Relaxed structures: Fm-3m Ni(110) on Pnnm PtGe2(110)

6 cells of Ni(110) on 2 of PtGe2(110), with [1-1-1] along [001]; the film is strained by −0.3% and −2.2% in the plane and +1.4% along its normal. The learned potential PET-MAD placed the film on the substrate, for up to three pairs of terminations. DFT then relaxed up to 6 Å on each side of the interface, with the rest of the substrate held and the rest of the film rigid, and the same atoms of each slab alone.

The interface (Ge24Ni60Pt12), relaxed in r2SCAN+rVV10:
96
Lattice="5.8771 0 0 0 8.4735 0 0 0 38.4" pbc="T T F"
Ge 0.002 5.331 7.34
Ge 2.941 5.331 7.34
Ge 1.47 1.192 8.081
Ge 4.409 1.192 8.081
Pt 1.471 3.556 8.761
Pt 4.409 3.556 8.761
Pt 2.938 7.73 8.761
Pt 5.876 7.73 8.761
Ge 1.468 5.91 9.712
Ge 4.407 5.91 9.712
Ge 0 2.859 10.683
Ge 2.939 2.859 10.683
Ge 0.001 0.401 11.008
Ge 2.94 0.401 11.008
Ge 1.47 5.796 12.179
Ge 4.408 5.796 12.179
Pt 0 3.914 12.965
Pt 2.939 3.914 12.965
Pt 1.469 8.151 12.965
Pt 4.408 8.151 12.965
Ge 1.456 2.024 13.721
Ge 4.411 2.023 13.839
Ge 0.016 7.493 14.955
Ge 2.92 7.494 14.957
Ge 0.1 5.032 15.195
Ge 2.845 4.993 15.243
Ge 1.456 1.898 16.159
Ge 4.429 1.895 16.325
Pt 4.446 4.332 16.956
Pt 2.91 0.146 17.189
Pt 1.396 4.185 17.206
Pt 0.034 0.032 17.257
Ge 4.216 6.627 17.869
Ge 1.263 6.424 18.494
Ge 0.997 2.006 18.759
Ge 3.256 3.519 18.88
Ni 3.224 1.393 19.798
Ni 3.23 5.744 19.845
Ni 1.326 8.432 19.785
Ni 1.222 4.331 19.854
Ni 5.215 7.129 19.873
Ni 5.172 2.895 19.98
Ni 5.2 0.751 21.087
Ni 5.17 5.028 21.134
Ni 1.277 6.401 21.13
Ni 3.244 7.821 21.114
Ni 1.279 2.151 21.16
Ni 3.219 3.592 21.21
Ni 1.279 0.04 22.337
Ni 3.248 1.451 22.346
Ni 5.186 7.123 22.349
Ni 5.193 2.876 22.389
Ni 1.25 4.292 22.357
Ni 3.216 5.708 22.375
Ni 5.197 0.749 23.591
Ni 1.277 2.163 23.609
Ni 3.225 3.58 23.623
Ni 5.177 5.001 23.604
Ni 1.264 6.406 23.605
Ni 3.229 7.822 23.596
Ni 1.27 0.05 24.829
Ni 3.232 1.46 24.832
Ni 5.188 2.873 24.841
Ni 1.264 4.291 24.834
Ni 3.225 5.703 24.84
Ni 5.185 7.114 24.835
Ni 5.186 0.757 26.067
Ni 1.268 2.17 26.067
Ni 3.227 3.582 26.067
Ni 5.186 4.994 26.067
Ni 1.268 6.406 26.067
Ni 3.227 7.819 26.067
Ni 1.268 0.051 27.31
Ni 3.227 1.463 27.31
Ni 5.186 2.876 27.31
Ni 1.268 4.288 27.31
Ni 3.227 5.7 27.31
Ni 5.186 7.112 27.31
Ni 5.186 0.757 28.553
Ni 1.268 2.17 28.553
Ni 3.227 3.582 28.553
Ni 5.186 4.994 28.553
Ni 1.268 6.406 28.553
Ni 3.227 7.819 28.553
Ni 1.268 0.051 29.797
Ni 3.227 1.463 29.797
Ni 5.186 2.876 29.797
Ni 1.268 4.288 29.797
Ni 3.227 5.7 29.797
Ni 5.186 7.112 29.797
Ni 5.186 0.757 31.04
Ni 1.268 2.17 31.04
Ni 3.227 3.582 31.04
Ni 5.186 4.994 31.04
Ni 1.268 6.406 31.04
Ni 3.227 7.819 31.04

The strained slab of Fm-3m Ni(110) alone (Ni60), relaxed in r2SCAN+rVV10:
60
Lattice="5.8771 0 0 0 8.4735 0 0 0 25.6" pbc="T T F"
Ni 1.267 0.051 7.335
Ni 3.226 1.464 7.335
Ni 5.185 2.876 7.335
Ni 1.267 4.288 7.335
Ni 3.226 5.7 7.335
Ni 5.185 7.113 7.335
Ni 5.185 0.758 8.458
Ni 1.267 2.17 8.458
Ni 3.226 3.582 8.458
Ni 5.185 4.994 8.458
Ni 1.267 6.407 8.458
Ni 3.226 7.819 8.458
Ni 1.267 0.051 9.704
Ni 3.226 1.464 9.704
Ni 5.185 2.876 9.704
Ni 1.267 4.288 9.704
Ni 3.226 5.7 9.704
Ni 5.185 7.113 9.704
Ni 5.185 0.758 10.958
Ni 1.267 2.17 10.958
Ni 3.226 3.582 10.958
Ni 5.185 4.994 10.958
Ni 1.267 6.407 10.958
Ni 3.226 7.819 10.958
Ni 1.267 0.051 12.18
Ni 3.226 1.464 12.18
Ni 5.185 2.876 12.18
Ni 1.267 4.288 12.18
Ni 3.226 5.7 12.18
Ni 5.185 7.113 12.18
Ni 5.185 0.758 13.422
Ni 1.267 2.17 13.422
Ni 3.226 3.582 13.422
Ni 5.185 4.994 13.422
Ni 1.267 6.407 13.422
Ni 3.226 7.819 13.422
Ni 1.267 0.051 14.665
Ni 3.226 1.464 14.665
Ni 5.185 2.876 14.665
Ni 1.267 4.288 14.665
Ni 3.226 5.7 14.665
Ni 5.185 7.113 14.665
Ni 5.185 0.758 15.908
Ni 1.267 2.17 15.908
Ni 3.226 3.582 15.908
Ni 5.185 4.994 15.908
Ni 1.267 6.407 15.908
Ni 3.226 7.819 15.908
Ni 1.267 0.051 17.151
Ni 3.226 1.464 17.151
Ni 5.185 2.876 17.151
Ni 1.267 4.288 17.151
Ni 3.226 5.7 17.151
Ni 5.185 7.113 17.151
Ni 5.185 0.758 18.394
Ni 1.267 2.17 18.394
Ni 3.226 3.582 18.394
Ni 5.185 4.994 18.394
Ni 1.267 6.407 18.394
Ni 3.226 7.819 18.394
